Relaxed structures from a DFT study of the intrinsic stacking fault on (111) in a random fcc Cu0.833Ni0.167 alloy

They can include metastable forms and reference structures, such as a clean host or a free molecule. Learned potentials proposed many of the starting structures, and made any amorphous part.

The alloy (Cu60Ni12), relaxed in r2SCAN:
72
Lattice="7.5405 -4.3535 0 0 8.707 0 -1.2568 0.7256 12.3288" pbc="T T T"
Cu 1.274 -0.729 1.034
Cu -0.016 1.446 1.039
Cu 2.517 1.447 1.042
Cu 5.033 1.437 1.042
Cu 3.772 3.637 1.042
Cu 6.28 3.62 1.033
Cu 0 5.808 1.038
Cu 2.525 5.823 1.035
Ni 5.018 5.805 1.048
Ni 3.794 -0.734 1.059
Cu 6.272 -0.728 1.059
Cu 1.246 3.637 1.053
Cu 3.782 -2.167 3.093
Cu 6.277 -2.171 3.095
Cu 2.532 -0.004 3.09
Ni 5.038 -0.003 3.1
Cu 1.244 2.192 3.102
Cu 3.778 2.171 3.105
Cu 6.277 2.153 3.111
Cu 5.027 4.347 3.098
Ni -0.031 4.358 3.113
Cu 2.497 4.357 3.098
Cu 1.253 6.519 3.097
Cu 0.004 8.703 3.096
Cu 1.26 0.725 5.149
Cu 3.79 0.722 5.147
Ni 6.273 0.72 5.137
Cu 1.236 5.073 5.139
Cu 2.519 -1.452 5.158
Cu 5.028 -1.438 5.157
Cu -0.012 2.913 5.153
Cu 2.53 2.899 5.157
Ni 5.037 2.887 5.152
Cu 3.774 5.065 5.151
Cu 6.277 5.068 5.152
Cu -0.018 7.245 5.153
Cu 5.026 -2.889 7.21
Cu 1.264 -0.723 7.206
Ni 3.782 -0.733 7.201
Ni 6.267 -0.714 7.183
Cu 2.536 1.442 7.214
Cu 5.03 1.441 7.193
Cu -0.002 1.468 7.203
Cu 1.252 3.627 7.203
Cu 3.785 3.622 7.212
Cu 6.276 3.634 7.207
Cu -0.015 5.792 7.195
Cu 2.512 5.812 7.2
Cu 6.279 -2.176 9.247
Cu 5.023 0.007 9.235
Cu -0.01 4.35 9.241
Cu 2.53 0.005 9.25
Cu 1.28 2.174 9.26
Ni 3.794 2.199 9.268
Cu 6.271 2.194 9.264
Cu 2.528 4.347 9.253
Ni 5.018 4.342 9.262
Cu 1.246 6.535 9.265
Cu 3.771 6.525 9.252
Cu -0.01 8.707 9.259
Cu 2.511 -1.445 11.327
Cu 5.02 -1.443 11.318
Cu 1.257 0.706 11.32
Cu 3.769 0.744 11.306
Cu 6.277 0.746 11.31
Cu 0 2.904 11.31
Cu 2.529 2.903 11.31
Ni 5.033 2.912 11.287
Cu 1.251 5.087 11.308
Cu 3.783 5.086 11.313
Cu 6.279 5.062 11.299
Ni -0.017 7.251 11.312

The alloy (Cu60Ni12), relaxed in r2SCAN:
72
Lattice="7.5405 -4.3535 0 0 8.707 0 0 -1.4512 12.3295" pbc="T T T"
Ni 6.279 -3.602 1.045
Cu 2.52 -1.459 1.026
Ni 5.048 -1.462 1.046
Cu 7.528 -1.459 1.048
Cu 1.245 0.732 1.04
Cu 3.776 0.711 1.036
Cu 6.277 0.728 1.023
Cu 2.506 2.894 1.041
Cu 5.044 2.913 1.02
Cu 7.535 2.907 1.016
Cu 1.255 5.083 1.028
Cu 3.787 5.083 1.03
Cu 7.53 -4.339 3.084
Cu 3.784 -2.168 3.089
Ni 6.294 -2.181 3.084
Cu 2.499 0.018 3.097
Cu 5.036 -0.016 3.093
Cu 7.534 -0.021 3.11
Ni 1.23 2.189 3.11
Cu 3.758 2.181 3.093
Cu 6.281 2.161 3.101
Cu 2.511 4.35 3.094
Cu 5.041 4.363 3.089
Cu 1.257 6.531 3.092
Cu 5.049 -1.454 5.148
Ni 7.53 -1.458 5.139
Cu 1.245 0.739 5.149
Cu 2.495 2.898 5.14
Cu 7.533 2.891 5.15
Cu 6.286 -3.613 5.154
Cu 2.515 -1.45 5.151
Cu 3.788 0.722 5.155
Ni 6.292 0.708 5.154
Cu 5.031 2.889 5.153
Cu 1.238 5.069 5.155
Cu 3.776 5.08 5.156
Ni 5.038 -2.911 7.2
Ni 7.524 -2.894 7.184
Cu 1.253 -0.707 7.201
Cu 3.792 -0.735 7.213
Cu 6.287 -0.739 7.194
Cu 2.51 1.449 7.201
Cu 5.042 1.444 7.214
Cu 7.532 1.457 7.209
Cu 1.242 3.615 7.195
Cu 3.769 3.636 7.201
Cu 6.282 3.642 7.209
Cu 2.52 5.807 7.205
Cu 3.788 -2.172 9.246
Cu 6.28 -2.175 9.234
Cu 1.246 2.169 9.238
Cu 7.535 -4.358 9.251
Cu 2.537 -0.003 9.259
Ni 5.05 0.018 9.269
Cu 7.526 0.015 9.265
Cu 3.783 2.17 9.253
Ni 6.274 2.166 9.263
Cu 5.028 4.347 9.253
Cu 2.502 4.358 9.266
Cu 1.246 6.529 9.261
Cu 6.279 -3.624 11.323
Cu 2.503 -1.464 11.308
Cu 5.034 -1.441 11.302
Cu 1.255 0.726 11.306
Cu 3.786 0.722 11.304
Ni 6.291 0.732 11.282
Cu -0.001 2.919 11.303
Cu 2.511 2.911 11.305
Cu 5.043 2.899 11.307
Cu 7.527 2.888 11.307
Ni 1.244 5.076 11.308
Cu 3.768 5.087 11.313

The alloy (Cu60Ni12), relaxed in r2SCAN:
72
Lattice="7.5405 -4.3535 0 0 8.707 0 1.2568 0.7256 12.3285" pbc="T T T"
Ni 5.045 -1.452 1.035
Cu 7.527 -1.448 1.043
Cu 1.241 0.724 1.029
Cu 3.77 0.719 1.031
Cu 6.278 0.722 1.025
Cu 2.507 2.908 1.037
Cu 5.044 2.912 1.015
Cu 7.536 2.902 1.013
Cu 1.259 5.079 1.035
Cu 3.795 5.093 1.03
Ni 6.281 5.095 1.029
Cu 2.52 7.25 1.022
Cu 7.539 -2.881 3.084
Cu 3.782 -0.734 3.074
Ni 6.287 -0.723 3.072
Cu 5.038 1.446 3.086
Cu 7.543 1.439 3.097
Cu 2.506 1.462 3.088
Ni 1.237 3.638 3.096
Cu 3.765 3.625 3.081
Cu 6.297 3.637 3.08
Cu 2.499 5.786 3.095
Cu 5.038 5.819 3.072
Cu 1.252 7.976 3.091
Cu 5.044 -1.447 5.142
Cu 7.541 -1.439 5.146
Cu 1.246 0.707 5.146
Cu 3.766 0.727 5.146
Cu 6.293 0.716 5.147
Cu 2.492 2.916 5.144
Cu 5.037 2.9 5.148
Ni 7.543 2.872 5.149
Cu 3.763 5.085 5.142
Cu 6.288 5.061 5.148
Cu 2.497 7.243 5.146
Ni 1.249 5.069 5.151
Cu 7.54 -2.891 7.208
Cu 3.778 -0.725 7.201
Ni 6.295 -0.735 7.2
Cu 5.046 1.444 7.213
Cu 7.541 1.437 7.199
Cu 2.51 1.467 7.202
Ni 1.239 3.634 7.193
Cu 3.762 3.627 7.197
Cu 6.297 3.619 7.212
Cu 2.497 5.792 7.196
Cu 5.026 5.814 7.202
Cu 1.247 7.983 7.204
Cu 5.044 0.006 9.246
Cu 7.536 0.002 9.237
Cu 1.251 2.171 9.25
Cu 2.504 4.347 9.24
Cu 6.286 -2.183 9.251
Cu 2.502 -0.003 9.257
Cu 3.793 2.176 9.257
Ni 6.305 2.196 9.271
Cu 5.038 4.348 9.251
Ni 7.531 4.341 9.261
Cu 1.242 6.546 9.265
Cu 3.758 6.536 9.265
Cu 5.025 -1.443 11.312
Cu 7.538 -1.447 11.322
Cu 1.243 0.711 11.303
Cu 3.759 0.714 11.303
Cu 6.292 0.736 11.304
Cu 2.512 2.904 11.305
Cu 5.04 2.899 11.307
Ni 7.55 2.905 11.282
Cu 1.26 5.098 11.303
Cu 3.769 5.091 11.307
Cu 6.299 5.075 11.303
Ni 2.501 7.253 11.311

The alloy (Cu60Ni12), relaxed in r2SCAN:
72
Lattice="7.5405 -4.3535 0 0 8.707 0 -1.2568 0.7256 12.3295" pbc="T T T"
Ni 6.282 -3.619 1.029
Cu 2.522 -1.456 1.02
Ni 5.045 -1.454 1.038
Cu 1.238 0.724 1.026
Cu 3.767 0.721 1.029
Cu 6.274 0.72 1.025
Cu -0.014 2.904 1.045
Cu 2.506 2.909 1.039
Cu 5.039 2.91 1.014
Cu 1.259 5.079 1.034
Cu 3.795 5.09 1.027
Cu -0.006 7.254 1.013
Cu 5.04 -2.886 3.067
Cu 3.787 -0.726 3.07
Ni 6.294 -0.718 3.075
Cu -0.007 1.462 3.077
Cu 2.501 1.463 3.085
Cu 5.035 1.451 3.087
Ni 1.223 3.636 3.094
Cu 3.755 3.629 3.081
Cu 6.283 3.629 3.075
Cu -0.007 5.786 3.088
Cu 2.507 5.793 3.083
Cu 1.259 7.977 3.078
Cu 3.767 -2.174 5.141
Cu 6.283 -2.153 5.134
Cu 2.524 -0.007 5.144
Cu 5.046 0 5.138
Cu 1.254 2.182 5.134
Cu 3.786 2.175 5.142
Ni 6.293 2.173 5.131
Cu 2.489 4.344 5.13
Cu 5.026 4.35 5.135
Ni -0.023 4.353 5.121
Cu 1.235 6.517 5.139
Cu -0.008 8.701 5.137
Cu 5.031 -2.899 7.205
Cu 1.271 -0.723 7.197
Ni 3.796 -0.73 7.194
Ni 6.28 -0.725 7.189
Cu 2.532 1.447 7.208
Cu 5.03 1.439 7.201
Cu -0.004 1.458 7.198
Cu 1.239 3.636 7.182
Cu 3.775 3.623 7.218
Cu 6.281 3.618 7.197
Cu -0.012 5.791 7.183
Cu 2.52 5.815 7.198
Cu 2.533 0.004 9.246
Cu 5.024 0 9.242
Cu -0.008 4.347 9.24
Cu 3.775 6.523 9.249
Cu 6.278 -2.183 9.251
Cu 1.279 2.177 9.25
Ni 3.792 2.191 9.272
Cu 6.273 2.19 9.265
Cu 2.524 4.347 9.252
Ni 5.019 4.336 9.262
Cu 1.246 6.537 9.263
Cu -0.011 8.704 9.259
Cu 5.024 -1.451 11.325
Cu 2.512 -1.445 11.311
Cu 1.247 0.714 11.3
Cu 3.778 0.734 11.307
Cu 6.286 0.743 11.305
Cu -0.001 2.903 11.306
Cu 2.525 2.899 11.303
Ni 5.035 2.903 11.283
Cu 1.254 5.09 11.305
Cu 3.785 5.074 11.302
Cu 6.27 5.061 11.303
Ni -0.012 7.252 11.313

The alloy (Cu60Ni12), relaxed in r2SCAN:
72
Lattice="7.5405 -4.3535 0 0 8.707 0 0 -1.4512 12.329" pbc="T T T"
Ni 6.281 -3.62 1.031
Cu 2.522 -1.456 1.02
Ni 5.045 -1.454 1.041
Cu 7.527 -1.449 1.048
Cu 1.237 0.722 1.024
Cu 3.767 0.72 1.028
Cu 6.275 0.717 1.028
Cu 2.507 2.909 1.038
Cu 5.04 2.907 1.012
Cu 7.535 2.898 1.009
Cu 1.259 5.079 1.035
Cu 3.798 5.091 1.024
Cu 5.042 -2.889 3.069
Cu 7.536 -2.894 3.076
Cu 1.259 -0.732 3.077
Cu 3.789 -0.727 3.071
Ni 6.296 -0.722 3.082
Cu 5.034 1.449 3.087
Cu 7.534 1.434 3.09
Cu 2.501 1.465 3.082
Ni 1.228 3.634 3.097
Cu 3.757 3.631 3.077
Cu 6.284 3.624 3.076
Cu 2.511 5.795 3.082
Cu 7.533 -4.363 5.132
Cu 3.778 -2.176 5.139
Cu 6.283 -2.16 5.137
Cu 2.516 -0.001 5.129
Cu 5.049 -0.001 5.128
Ni 7.53 -0.002 5.112
Cu 1.246 2.188 5.135
Cu 3.786 2.173 5.136
Ni 6.296 2.163 5.134
Cu 2.494 4.348 5.124
Cu 5.032 4.343 5.129
Cu 1.239 6.519 5.137
Cu 6.283 -3.6 7.189
Cu 2.514 -1.455 7.189
Ni 5.037 -1.441 7.201
Ni 7.527 -1.435 7.16
Cu 1.252 0.738 7.188
Cu 3.789 0.706 7.195
Cu 6.285 0.716 7.185
Cu 2.513 2.899 7.19
Cu 5.045 2.896 7.187
Cu 7.527 2.899 7.195
Cu 1.242 5.061 7.18
Cu 3.774 5.088 7.188
Cu 3.79 -2.161 9.241
Cu 6.283 -2.165 9.234
Cu 2.529 0.005 9.249
Cu 1.241 2.183 9.235
Cu 3.78 2.171 9.248
Cu 7.534 -4.367 9.255
Ni 5.046 0.007 9.255
Cu 7.53 0.008 9.252
Ni 6.273 2.153 9.257
Cu 5.033 4.338 9.251
Cu 2.506 4.367 9.259
Cu 1.247 6.528 9.256
Cu 6.28 -3.626 11.326
Cu 2.502 -1.462 11.302
Cu 5.035 -1.444 11.306
Cu 1.256 0.729 11.308
Cu 3.784 0.721 11.3
Ni 6.29 0.722 11.281
Cu 0.001 2.919 11.305
Cu 2.511 2.915 11.306
Cu 5.043 2.893 11.303
Cu 7.523 2.883 11.304
Ni 1.243 5.076 11.309
Cu 3.768 5.087 11.31

The alloy (Cu60Ni12), relaxed in r2SCAN:
72
Lattice="7.5405 -4.3535 0 0 8.707 0 1.2568 0.7256 12.3278" pbc="T T T"
Ni 5.046 -1.457 1.04
Cu 7.525 -1.451 1.045
Cu 1.24 0.722 1.024
Cu 3.767 0.722 1.025
Cu 6.275 0.716 1.032
Cu 2.505 2.911 1.039
Cu 5.037 2.908 1.019
Cu 7.534 2.896 1.016
Cu 1.257 5.081 1.032
Cu 3.795 5.093 1.024
Ni 6.279 5.085 1.029
Cu 2.523 7.254 1.019
Cu 7.535 -2.894 3.077
Cu 3.789 -0.728 3.069
Ni 6.296 -0.723 3.081
Cu 5.032 1.449 3.087
Cu 7.533 1.432 3.093
Cu 2.5 1.466 3.083
Ni 1.225 3.634 3.091
Cu 3.755 3.632 3.076
Cu 6.283 3.625 3.076
Cu 2.51 5.796 3.08
Cu 5.042 5.817 3.07
Cu 1.261 7.976 3.076
Cu 6.284 -2.162 5.139
Cu 2.517 -0.001 5.132
Cu 5.048 -0.002 5.127
Ni 7.532 -0.005 5.117
Cu 1.246 2.19 5.135
Cu 3.787 2.174 5.136
Ni 6.294 2.164 5.133
Cu 2.495 4.347 5.119
Cu 5.032 4.341 5.13
Cu 7.534 4.343 5.13
Cu 1.239 6.519 5.136
Cu 3.777 6.53 5.139
Ni 5.039 -1.454 7.185
Ni 7.526 -1.437 7.162
Cu 1.253 0.741 7.182
Cu 3.792 0.714 7.193
Cu 6.289 0.715 7.17
Cu 2.513 2.899 7.187
Cu 5.043 2.897 7.187
Cu 7.534 2.909 7.189
Cu 1.246 5.065 7.176
Cu 3.771 5.084 7.181
Cu 6.283 5.094 7.191
Cu 2.519 7.256 7.187
Cu 7.539 -2.896 9.229
Cu 3.775 -0.73 9.24
Cu 6.281 -0.715 9.219
Cu 2.529 1.445 9.241
Ni 5.039 1.465 9.235
Cu 7.523 1.466 9.244
Cu 1.249 3.624 9.227
Cu 3.792 3.62 9.241
Cu 2.511 5.808 9.249
Cu 5.034 5.801 9.233
Ni 6.287 3.62 9.25
Cu 1.245 7.976 9.255
Cu 7.533 -1.455 11.317
Cu 5.024 -1.446 11.302
Cu 1.247 0.713 11.307
Cu 3.77 0.724 11.286
Cu 6.284 0.723 11.305
Cu 2.51 2.908 11.302
Cu 5.039 2.899 11.289
Ni 7.543 2.899 11.293
Cu 1.255 5.097 11.3
Cu 3.765 5.095 11.303
Cu 6.293 5.063 11.294
Ni 2.5 7.264 11.304

The alloy (Cu60Ni12), relaxed in r2SCAN:
72
Lattice="7.5395 -4.353 0 0 8.7059 0 -1.2566 0.7255 12.3281" pbc="T T T"
Cu 3.774 -0.743 1.047
Cu 6.284 -0.734 1.04
Cu -0.009 1.445 1.024
Cu 2.508 1.454 1.035
Cu 5.03 1.45 1.044
Cu 1.263 3.632 1.035
Cu 3.769 3.647 1.042
Cu 6.279 3.644 1.036
Cu 1.25 7.973 1.039
Cu 0.018 5.808 1.054
Ni 2.527 5.819 1.068
Ni 5.004 5.808 1.058
Cu 6.268 -2.188 3.087
Cu 2.522 -0.017 3.098
Cu 5.029 -0.011 3.106
Cu 1.253 2.178 3.093
Cu 3.774 2.182 3.104
Cu 6.291 2.173 3.115
Cu -0.002 4.369 3.114
Cu 2.505 4.376 3.096
Cu 5.019 4.356 3.103
Ni 1.284 6.53 3.085
Ni 3.758 6.52 3.078
Cu 0.011 8.69 3.097
Cu 5.028 -1.447 5.143
Cu 1.261 0.724 5.149
Cu -0.008 2.909 5.149
Cu 2.526 2.909 5.148
Ni 5.032 2.894 5.15
Cu -0.006 7.237 5.147
Cu 2.518 7.245 5.138
Cu 3.789 0.736 5.154
Ni 6.279 0.742 5.166
Cu 1.244 5.091 5.158
Cu 3.77 5.082 5.15
Cu 6.278 5.061 5.153
Cu 3.764 -0.734 7.206
Cu 6.281 -0.709 7.201
Cu 5.038 1.448 7.197
Cu -0.001 1.454 7.203
Cu 2.511 1.453 7.206
Cu 1.261 3.647 7.204
Cu 3.781 3.638 7.2
Cu 6.282 3.617 7.205
Ni 0.009 5.795 7.193
Ni 2.498 5.803 7.197
Cu 5.018 5.799 7.213
Cu 1.253 7.958 7.199
Ni 5.02 -0.003 9.249
Cu 6.283 2.167 9.242
Cu 2.533 4.357 9.247
Cu 1.255 6.52 9.239
Cu 3.77 6.527 9.246
Cu 6.274 -2.174 9.263
Cu 2.518 0 9.257
Cu 1.252 2.183 9.261
Cu 3.786 2.181 9.252
Cu -0.01 4.349 9.255
Ni 5.041 4.356 9.268
Cu -0.015 8.706 9.261
Ni 6.282 -3.618 11.295
Cu 5.024 -1.455 11.307
Cu 1.239 0.733 11.312
Cu 3.773 0.723 11.301
Cu 6.278 0.714 11.3
Ni -0.014 2.891 11.308
Cu 2.498 2.905 11.311
Cu 5.036 2.918 11.303
Cu 1.247 5.077 11.315
Cu 3.786 5.083 11.31
Cu 2.509 7.241 11.326
Cu 0.005 7.259 11.317

The alloy (Cu60Ni12), relaxed in r2SCAN:
72
Lattice="7.5395 -4.353 0 0 8.7059 0 0 -1.451 12.3264" pbc="T T T"
Ni 6.26 -3.644 1.032
Cu 2.524 -1.468 1.037
Cu 5.027 -1.476 1.036
Cu 7.533 -1.468 1.031
Cu 1.236 0.726 1.022
Cu 3.772 0.72 1.033
Cu 6.288 0.726 1.03
Cu 2.501 2.902 1.031
Cu 5.024 2.916 1.038
Cu 7.536 2.918 1.02
Cu 1.271 5.07 1.042
Ni 3.78 5.056 1.052
Cu 7.523 -4.35 3.082
Cu 3.773 -2.194 3.092
Cu 6.293 -2.189 3.094
Cu 2.509 0.003 3.093
Cu 5.032 0.003 3.1
Cu 1.262 2.2 3.109
Cu 3.766 2.201 3.095
Cu 6.271 2.182 3.101
Cu 0.004 4.351 3.111
Ni 2.542 4.364 3.082
Ni 5.016 4.369 3.071
Cu 1.257 6.521 3.095
Cu 6.285 -3.619 5.142
Cu 1.249 0.737 5.149
Cu 3.784 0.733 5.149
Cu 1.248 5.065 5.148
Cu 3.774 5.073 5.14
Cu 2.517 -1.45 5.152
Cu 5.047 -1.439 5.15
Ni 6.284 0.724 5.151
Ni 0.001 2.922 5.165
Cu 2.502 2.92 5.158
Cu 5.025 2.911 5.152
Cu 7.533 2.891 5.152
Cu 5.022 -2.907 7.206
Cu 7.538 -2.883 7.201
Cu 1.256 -0.72 7.204
Cu 3.769 -0.722 7.205
Cu 6.296 -0.728 7.192
Cu 7.538 1.443 7.206
Cu 2.519 1.472 7.202
Cu 5.039 1.465 7.203
Ni 1.267 3.621 7.193
Ni 3.756 3.631 7.196
Cu 6.276 3.626 7.213
Cu 2.51 5.783 7.199
Cu 5.045 0.002 9.249
Cu 3.792 2.182 9.245
Cu -0.001 4.339 9.239
Cu 2.511 4.342 9.237
Cu 5.028 4.35 9.245
Cu 7.532 -4.351 9.265
Cu 3.773 -2.176 9.257
Ni 6.274 -2.181 9.251
Cu 2.511 0.008 9.26
Cu 1.248 2.172 9.255
Ni 6.3 2.182 9.274
Cu 1.241 6.531 9.26
Cu 6.294 -3.636 11.305
Cu 5.03 -1.46 11.296
Cu 2.491 -1.448 11.307
Ni 1.252 0.711 11.302
Cu 3.76 0.722 11.304
Cu 6.288 0.737 11.295
Cu 0.002 2.884 11.297
Cu 2.515 2.892 11.31
Cu 5.039 2.905 11.309
Ni 7.529 2.92 11.303
Cu 1.248 5.085 11.302
Cu 3.765 5.063 11.311

The alloy (Cu60Ni12), relaxed in r2SCAN:
72
Lattice="7.5395 -4.353 0 0 8.7059 0 1.2566 0.7255 12.3273" pbc="T T T"
Cu 5.032 -1.472 1.031
Cu 7.543 -1.46 1.022
Cu 1.238 0.728 1.017
Cu 3.771 0.72 1.028
Cu 6.288 0.731 1.023
Cu 2.51 2.906 1.022
Cu 5.02 2.92 1.031
Cu 7.528 2.926 1.021
Cu 1.273 5.087 1.037
Ni 3.782 5.086 1.047
Ni 6.262 5.08 1.026
Cu 2.519 7.241 1.038
Cu 7.519 -2.909 3.073
Cu 3.772 -0.748 3.087
Cu 6.275 -0.736 3.083
Cu 2.508 1.451 3.086
Cu 5.028 1.453 3.086
Cu 7.563 1.457 3.096
Cu 1.255 3.645 3.097
Cu 3.768 3.642 3.081
Cu 6.292 3.636 3.089
Ni 2.534 5.786 3.081
Ni 5.01 5.785 3.051
Cu 1.266 7.964 3.09
Cu 5.032 -1.464 5.14
Cu 7.553 -1.442 5.148
Cu 1.243 0.709 5.145
Cu 3.774 0.72 5.145
Cu 6.308 0.731 5.144
Cu 2.511 2.909 5.149
Cu 5.035 2.904 5.147
Ni 1.268 5.1 5.15
Cu 3.759 5.097 5.141
Cu 6.267 5.083 5.144
Cu 2.493 7.235 5.145
Ni 7.532 2.897 5.151
Cu 7.53 -2.908 7.212
Cu 3.765 -0.747 7.197
Cu 6.28 -0.732 7.206
Cu 7.554 1.446 7.193
Cu 2.511 1.453 7.201
Cu 5.027 1.452 7.202
Cu 1.257 3.646 7.204
Cu 6.293 3.639 7.203
Cu 3.775 3.651 7.201
Ni 2.522 5.796 7.193
Ni 5.01 5.805 7.196
Cu 1.253 7.971 7.206
Cu 6.284 -2.178 9.246
Cu 6.301 2.18 9.249
Cu 5.048 4.36 9.247
Cu 1.255 6.518 9.239
Cu 3.768 6.52 9.238
Cu 2.496 0.002 9.259
Cu 5.028 0 9.256
Ni 7.533 -0.002 9.252
Cu 1.25 2.178 9.266
Cu 3.768 2.185 9.254
Cu 2.505 4.35 9.254
Ni 7.555 4.36 9.274
Cu 5.02 -1.46 11.314
Cu 7.552 -1.455 11.303
Ni 1.244 0.744 11.309
Cu 3.747 0.733 11.307
Cu 6.286 0.718 11.296
Ni 2.513 2.893 11.298
Cu 5.018 2.901 11.301
Cu 7.545 2.916 11.294
Cu 1.262 5.066 11.298
Cu 3.773 5.072 11.312
Cu 6.296 5.084 11.314
Cu 2.502 7.267 11.302

The alloy (Cu60Ni12), relaxed in r2SCAN:
72
Lattice="7.5395 -4.353 0 0 8.7059 0 -1.2566 0.7255 12.3267" pbc="T T T"
Cu 5.034 -1.473 1.033
Cu 1.236 0.73 1.016
Cu 3.771 0.722 1.031
Cu 6.287 0.73 1.024
Cu 0.001 2.896 1.021
Cu 2.51 2.907 1.021
Cu 5.019 2.917 1.029
Cu 1.273 5.09 1.037
Ni 3.785 5.086 1.048
Ni 6.264 5.08 1.032
Cu 2.52 7.244 1.033
Cu -0.013 7.278 1.02
Cu 3.779 -0.744 3.082
Cu 6.284 -0.733 3.087
Cu -0.02 1.441 3.069
Cu 2.507 1.45 3.083
Cu 5.034 1.458 3.089
Cu 1.251 3.641 3.09
Cu 3.762 3.645 3.076
Cu 6.278 3.63 3.083
Cu 0.01 5.802 3.091
Ni 2.539 5.798 3.066
Ni 5.011 5.793 3.056
Cu 1.269 7.963 3.076
Cu 6.274 -2.167 5.124
Cu 2.514 -0.003 5.137
Cu 5.034 0.007 5.14
Cu 1.246 2.19 5.135
Cu 3.79 2.182 5.138
Ni 6.307 2.163 5.145
Ni -0.017 4.369 5.147
Cu 2.504 4.361 5.136
Cu 5.036 4.352 5.128
Cu 1.255 6.507 5.137
Cu 3.762 6.515 5.128
Cu -0.002 8.694 5.134
Cu 3.774 -0.733 7.205
Cu 6.294 -0.716 7.204
Cu -0.001 1.45 7.197
Cu 5.042 1.443 7.194
Cu 2.513 1.453 7.194
Cu 3.769 3.645 7.207
Cu 6.277 3.61 7.196
Cu 1.254 3.655 7.19
Ni 0.009 5.801 7.17
Ni 2.5 5.814 7.198
Cu 5.02 5.797 7.208
Cu 1.253 7.961 7.195
Cu 3.772 -2.178 9.247
Cu 3.787 2.178 9.249
Cu 6.283 2.165 9.238
Cu 2.532 4.362 9.248
Cu 1.251 6.522 9.239
Cu 6.277 -2.177 9.269
Cu 2.516 0 9.254
Ni 5.021 -0.005 9.253
Cu 1.256 2.185 9.254
Cu -0.005 4.353 9.254
Ni 5.042 4.36 9.272
Cu -0.017 8.709 9.255
Ni 6.271 -3.611 11.308
Cu 5.038 -1.456 11.302
Cu 1.233 0.733 11.305
Cu 3.772 0.718 11.297
Cu 6.288 0.713 11.297
Ni 0 2.893 11.3
Cu 2.505 2.901 11.3
Cu 5.03 2.915 11.292
Cu 1.259 5.074 11.313
Cu 3.783 5.084 11.314
Cu 2.508 7.247 11.311
Cu -0.011 7.268 11.301

The alloy (Cu60Ni12), relaxed in r2SCAN:
72
Lattice="7.5395 -4.353 0 0 8.7059 0 0 -1.451 12.3264" pbc="T T T"
Ni 6.263 -3.627 1.033
Cu 2.519 -1.461 1.031
Cu 5.035 -1.47 1.032
Cu 1.236 0.73 1.014
Cu 3.772 0.722 1.027
Cu 6.287 0.731 1.028
Cu 0.003 2.896 1.022
Cu 2.51 2.909 1.021
Cu 5.017 2.918 1.026
Cu 7.526 2.926 1.018
Cu 1.272 5.091 1.04
Ni 3.784 5.089 1.051
Ni 5.012 -2.917 3.053
Cu 7.52 -2.914 3.066
Cu 1.27 -0.743 3.077
Cu 3.779 -0.744 3.083
Cu 6.284 -0.735 3.087
Cu 2.508 1.449 3.079
Cu 5.029 1.457 3.087
Cu 1.251 3.642 3.094
Cu 3.76 3.645 3.074
Cu 6.275 3.629 3.085
Cu 0.008 5.804 3.093
Ni 2.541 5.801 3.066
Cu 7.536 -4.373 5.133
Cu 3.774 -2.191 5.119
Cu 6.28 -2.174 5.119
Cu 2.517 -0.004 5.136
Cu 5.046 0.008 5.137
Ni 7.535 0.016 5.145
Cu 1.246 2.183 5.127
Cu 3.782 2.18 5.133
Ni 6.29 2.166 5.13
Cu 2.501 4.361 5.135
Cu 5.026 4.353 5.129
Cu 1.252 6.509 5.129
Cu 6.276 -3.622 7.195
Cu 2.512 -1.481 7.186
Cu 5.023 -1.468 7.192
Cu 7.532 -1.438 7.182
Cu 1.254 0.724 7.188
Cu 3.768 0.72 7.192
Cu 6.297 0.737 7.186
Cu 2.515 2.915 7.188
Cu 5.043 2.902 7.186
Ni 1.268 5.063 7.174
Ni 3.756 5.066 7.178
Cu -0.001 7.238 7.191
Cu 3.778 -2.18 9.242
Ni 6.288 -2.176 9.247
Cu 2.51 0.005 9.249
Cu 5.043 0.002 9.246
Cu -0.001 4.353 9.234
Cu 2.511 4.366 9.235
Cu 5.028 4.362 9.24
Cu 1.236 6.526 9.245
Cu 7.536 -4.355 9.263
Cu 1.25 2.171 9.255
Cu 3.788 2.185 9.251
Ni 6.29 2.188 9.271
Cu 6.298 -3.631 11.303
Cu 5.03 -1.457 11.294
Cu 2.49 -1.441 11.302
Ni 1.256 0.718 11.302
Cu 3.759 0.725 11.298
Cu 6.285 0.739 11.294
Cu 0.004 2.893 11.298
Cu 2.516 2.904 11.314
Cu 5.041 2.913 11.315
Ni 7.528 2.922 11.305
Cu 1.244 5.093 11.301
Cu 3.767 5.073 11.312
